Relaxed structures from a DFT study of an O vacancy near the interface of amorphous HfO2 on amorphous InGaZn4O7

They can include metastable forms and reference structures, such as a clean host or a free molecule. Learned potentials proposed many of the starting structures, and made any amorphous part.

A reaction's end (Ga11H2Hf40In11O156Zn44, charge +2), relaxed in HSE06:
264
Lattice="11 0 0 0 11 0 0 0 26.5684" pbc="T T T"
O 4.454 8.599 0.093
H 9.79 10.288 0.257
O 10.936 7.206 0.504
O 2.983 6.439 0.624
In 1.621 2.616 0.758
O 6.836 9.056 1.018
H 9.717 10.069 1
Zn 7.368 7.129 1.074
Zn 0.444 0.01 1.228
O 6.242 5.545 1.278
Zn 5.087 2.02 1.412
O 1.3 4.527 1.408
Zn 2.965 8.3 1.446
O 5.218 0.125 1.494
O 1.909 9.887 1.507
In 7.394 10.925 1.78
O 10.963 1.698 2.047
Zn 4.464 5.871 2.005
Zn 10.224 7.554 2.231
Zn 3.363 10.974 2.22
O 2.761 1.888 2.375
O 7.815 1.671 2.613
O 5.223 3.49 2.55
Zn 6.982 4.281 2.648
O 8.982 4.207 2.707
Zn 5.698 8.839 2.661
O 8.428 7.259 2.772
Ga 9.41 2.455 2.867
O 4.248 7.715 2.877
Zn 1.466 5.16 3.183
O 3.402 5.43 3.638
Zn 1.075 1.851 3.715
O 0.124 6.496 3.682
O 6.947 9.944 3.682
O 10.277 9.201 3.837
In 3.727 3.289 3.891
O 3.957 10.577 4.034
In 8.964 5.723 4.196
O 1.715 3.537 4.431
Zn 5.707 0.215 4.508
Zn 8.293 8.794 4.532
O 10.075 1.913 4.56
O 7.041 4.877 4.589
O 2.187 8.371 4.553
Ga 3.565 7.014 4.672
Zn 10.182 10.969 4.733
Ga 0.403 7.996 4.755
O 5.034 2.101 5.044
O 1.291 0.318 5.081
Ga 2.723 10.027 5.208
Zn 6.437 3.354 5.528
O 8.263 7.218 5.666
O 5.042 7.41 5.691
Zn 1.024 4.732 5.918
O 10.027 4.984 5.883
O 8.874 10.382 6.049
Zn 6.488 6.149 6.094
Zn 9.598 3.073 6.159
O 2.387 6.117 6.215
O 0.077 7.971 6.549
O 5.979 10.863 6.452
Ga 1.186 1.386 6.637
O 7.796 2.409 6.718
Zn 4.685 1.369 6.811
Ga 7.689 0.502 6.931
O 0.51 3.048 6.934
O 5.33 4.505 6.876
Zn 5.299 8.958 6.852
O 3.27 9.49 6.904
In 9.441 6.611 7.337
O 2.853 1.123 7.36
Zn 10.208 9.603 7.369
Zn 3.703 5.352 7.494
Zn 1.991 7.714 7.564
O 0.028 0.387 7.658
O 7.59 5.576 7.967
O 6.266 8.361 8.433
O 5.223 2.075 8.538
In 6.533 3.736 8.466
Ga 2.672 10.497 8.487
O 7.699 0.281 8.735
Zn 0.639 3.94 8.735
O 10.68 5.625 8.716
O 9.358 8.431 8.717
O 3.467 6.931 8.77
O 1.393 9.183 8.802
O 2.6 4.204 8.921
Zn 3.303 2.413 9.23
Ga 0.234 0.977 9.407
Zn 5.748 0.552 9.597
In 6.745 6.538 9.615
O 4.178 10.284 9.63
Zn 4.561 8.346 9.693
O 2.037 0.85 9.785
O 10.668 2.641 9.801
In 7.689 9.392 9.824
O 5.351 4.981 10.045
In 10.884 8.994 10.261
Zn 8.268 1.41 10.406
O 7.355 3.178 10.406
In 3.292 5.601 10.431
O 10.101 10.94 10.351
Ga 10.295 5.98 10.452
O 8.452 6.154 10.852
O 6.235 8.087 10.935
O 0.534 7.199 11.019
O 6.92 0.058 11.081
O 4.041 2.177 11.06
Zn 5.558 3.411 11.375
In 3.334 0.078 11.543
O 8.984 8.923 11.477
Zn 8.46 4.314 11.607
O 3.742 7.375 11.566
O 10.481 4.614 11.693
Zn 10.765 2.671 11.758
O 1.58 9.96 11.944
Zn 2.029 8.095 12.088
O 2.429 4.775 12.163
Zn 9.459 10.686 12.224
O 9.087 1.655 12.275
Zn 2.743 2.77 12.42
Zn 8.275 7.442 12.5
Ga 5.172 8.059 12.579
O 4.739 9.858 12.608
Zn 6.41 10.854 12.931
O 1.024 1.933 12.983
Zn 0.609 5.505 13.052
O 5.152 4.043 13.201
O 6.522 7.048 13.395
O 3.71 1.026 13.463
O 8.21 4.147 13.533
O 1.444 7.198 13.692
Zn 1.052 10.938 13.697
O 6.554 1.663 13.797
Ga 8.278 2.32 13.84
Zn 3.506 5.036 13.82
O 9.542 6.713 13.847
Zn 6.52 5.125 13.937
O 10.211 10.028 13.869
Zn 10.748 8.165 14.255
O 7.17 9.606 14.256
O 2.943 3.223 14.443
O 10.954 4.339 14.623
O 4.495 8.174 14.606
Zn 4.074 10.322 14.573
Hf 4.814 2.259 14.692
O 2.202 9.795 14.902
Hf 1.112 2.737 15.004
O 9.307 1.565 15.159
Hf 9.283 5.303 15.305
Hf 2.563 7.762 15.364
Hf 8.738 10.353 15.351
O 3.041 5.801 15.534
Hf 6.515 7.863 15.476
O 0.948 0.902 15.618
O 7.269 5.923 15.589
O 4.772 0.705 16.005
O 5.067 3.807 16.059
O 0.622 7.977 16.08
O 8.459 8.368 16.084
O 8.196 3.801 16.208
O 7.542 0.481 16.538
O 10.229 10.024 16.612
O 1.825 3.332 16.83
Hf 1.294 10.288 16.844
O 5.843 9.113 16.944
O 5.381 6.565 16.983
O 9.815 6.04 17.108
Hf 8.745 2.098 17.173
Hf 3.368 4.658 17.2
O 2.885 8.735 17.164
Hf 6.587 4.722 17.335
Hf 10.083 8.049 17.402
Hf 5.843 0.067 17.642
O 10.249 3.512 18.027
O 1.935 0.674 18.095
Hf 4.483 7.928 18.134
O 10.13 1.037 18.28
O 7.234 2.836 18.279
O 3.021 6.247 18.448
Hf 0.897 2.285 18.493
O 4.899 4.264 18.519
O 0.335 9.353 18.595
O 7.68 5.827 18.732
O 8.76 8.632 18.898
O 4.707 9.868 18.936
O 7.463 0.22 19.001
Hf 9.563 5.092 19.148
O 5.097 1.465 19.2
O 2.323 3.788 19.211
O 0.321 6.8 19.334
Hf 9.343 10.587 19.527
O 5.604 7.404 19.806
Hf 4.191 3.197 20.081
Hf 1.834 5.627 20.133
Hf 7.19 1.947 20.242
Hf 7.652 7.614 20.216
O 8.637 3.596 20.336
Hf 1.037 8.726 20.335
O 0.583 1.959 20.489
Hf 4.347 10.931 20.548
O 10.915 4.635 20.721
O 2.391 10.245 20.675
O 8.952 1.085 20.819
O 8.963 6.349 20.907
O 2.659 7.514 20.857
O 10.856 10.295 21.005
O 3.321 1.631 21.141
O 5.915 3.367 21.082
O 3.55 4.893 21.262
O 8.361 9.488 21.274
O 6.148 0.503 21.422
Hf 9.965 2.701 21.539
Hf 4.705 7.322 21.651
Hf 1.554 0.735 21.824
O 4.766 9.39 21.842
O 0.003 7.869 21.986
O 6.73 7.919 22.107
O 1.398 5.778 22.341
Hf 10.209 5.848 22.414
O 5.782 5.838 22.634
Hf 6.676 9.976 22.601
O 7.891 2.506 22.681
O 1.649 3.007 22.827
Hf 9.952 9.845 22.827
Hf 6.521 3.995 22.939
O 10.801 1.065 22.97
O 1.304 9.673 23.101
O 10.293 3.884 23.19
Hf 2.846 4.451 23.151
Hf 1.655 7.62 23.323
O 3.676 7.385 23.396
O 4.595 3.381 23.531
O 8.295 5.436 23.462
O 8.932 8.135 23.621
O 8.31 10.819 23.551
O 2.441 0.801 23.739
Hf 7.091 7.032 24.015
O 5.738 0.614 24.269
O 0.046 6.643 24.401
Hf 0.438 2.459 24.472
O 6.178 8.915 24.459
Hf 7.772 1.456 24.616
Hf 4.045 1.776 24.738
O 2.493 5.66 24.789
Zn 9.094 4.118 24.875
O 7.12 3.502 24.951
O 10.609 9.725 24.998
Hf 1.785 10.363 25.027
O 9.521 2.103 25.175
O 5.623 6.126 25.216
O 2.11 8.345 25.224
O 2.328 2.94 25.37
Hf 9.887 7.914 25.4
Hf 3.93 7.133 25.454
O 10.983 4.162 25.702
O 3.665 10.977 25.775
O 8.168 7.056 25.869
Hf 5.598 10.16 25.999
O 0.884 0.913 26.09
Zn 5.913 4.42 26.221
O 7.326 0.362 26.298
O 4.846 2.765 26.284
Hf 1.118 5.687 26.329
